Relaxed surfaces of Pa2Ni6Ir2P (Amm2)

Miller indices refer to the conventional cell with roughly a = 3.9 Å, b = 16.8 Å, c = 4.8 Å. A slab's termination, or an adsorbate's site, needn't be the most stable one. Unless it was free, the lattice is the bulk crystal's, which may come from another functional.

A (010) slab (2 Ir, 6 Ni, 1 P and 2 Pa atoms), relaxed in RPBE with the first 5 atoms held:
11
Lattice="3.9235 0 0 0 4.9345 0 0 0 22.0088" pbc="T T F"
Ir 1.962 2.432 9.72
Pa 0 0.01 9.855
Ni 0 2.455 11.303
Ni 1.962 1.202 11.983
Ni 1.962 3.669 11.996
P 1.962 3.496 7.621
Ni 1.962 0.732 7.829
Ni 0 2.503 7.979
Ni 0 0.04 12.798
Pa 0 2.464 13.996
Ir 1.962 4.239 14.431

A (010) slab (2 Ir, 6 Ni, 1 P and 2 Pa atoms), relaxed in RPBE with the first 5 atoms held:
11
Lattice="3.9235 0 0 0 4.9345 0 0 0 22.0088" pbc="T T F"
P 1.962 3.496 6.371
Ni 1.962 0.732 6.579
Ni 0 2.503 6.729
Ir 1.962 2.432 8.47
Pa 0 0.01 8.605
Ni 0 2.474 10.021
Ni 1.962 3.803 10.622
Ni 1.962 1.317 10.894
Ni 0 0.083 11.51
Pa 0 2.531 12.724
Ir 1.962 4.32 13.11

A (010) slab (2 Ir, 6 Ni, 1 P and 2 Pa atoms), relaxed in RPBE with the first 6 atoms held:
11
Lattice="3.9235 0 0 0 4.9345 0 0 0 22.0088" pbc="T T F"
Ir 1.962 4.239 6.327
Pa 0 2.464 6.762
Ni 0 0.04 7.961
Ni 1.962 1.202 8.776
Ni 1.962 3.669 8.763
Ni 0 2.455 9.455
Pa 0 0.019 10.948
Ir 1.962 2.498 11.007
Ni 0 2.553 12.76
Ni 1.962 0.789 12.913
P 1.962 3.546 13.124

A (010) slab with N added as an adsorbate (4 Ir, 1 N, 12 Ni, 2 P and 4 Pa atoms), relaxed in RPBE with the first 10 atoms held:
23
Lattice="3.9235 4.9345 0 -3.9235 4.9345 0 0 0 22.0088" pbc="T T F"
P -1.962 3.496 6.371
P 1.962 3.496 6.371
Ni -1.962 5.666 6.579
Ni 1.962 5.666 6.579
Ni 0 2.503 6.729
Ni 0 7.438 6.729
Ir -1.962 7.366 8.47
Ir 1.962 7.366 8.47
Pa 0 0.01 8.605
Pa 0 4.945 8.605
Ni -0.002 2.444 10.05
Ni 0.002 7.378 10.05
Ni 1.962 3.731 10.632
Ni -1.962 3.732 10.654
Ni -1.962 6.171 10.791
Ni 1.962 6.169 10.801
Ni 0.029 4.931 11.433
Ni 3.895 4.93 11.436
Pa 0.01 2.384 12.92
Pa -0.01 7.318 12.92
Ir -1.961 4.834 12.962
Ir 1.961 4.269 13.073
N -1.962 2.889 13.728

A (010) slab (4 Ir, 12 Ni, 2 P and 4 Pa atoms), relaxed in RPBE with the first 10 atoms held:
22
Lattice="3.9235 4.9345 0 -3.9235 4.9345 0 0 0 22.0088" pbc="T T F"
P -1.962 3.496 6.371
P 1.962 3.496 6.371
Ni -1.962 5.666 6.579
Ni 1.962 5.666 6.579
Ni 0 2.503 6.729
Ni 0 7.438 6.729
Ir -1.962 7.366 8.47
Ir 1.962 7.366 8.47
Pa 0 0.01 8.605
Pa 0 4.945 8.605
Ni 0 2.479 10.019
Ni 0 7.414 10.019
Ni -1.962 3.815 10.615
Ni 1.962 3.816 10.614
Ni -1.962 6.264 10.9
Ni 1.962 6.266 10.903
Ni 0 0.095 11.506
Ni 0 5.029 11.506
Pa -0.001 2.542 12.724
Pa 0 7.476 12.724
Ir -1.961 4.33 13.104
Ir 1.962 4.327 13.104
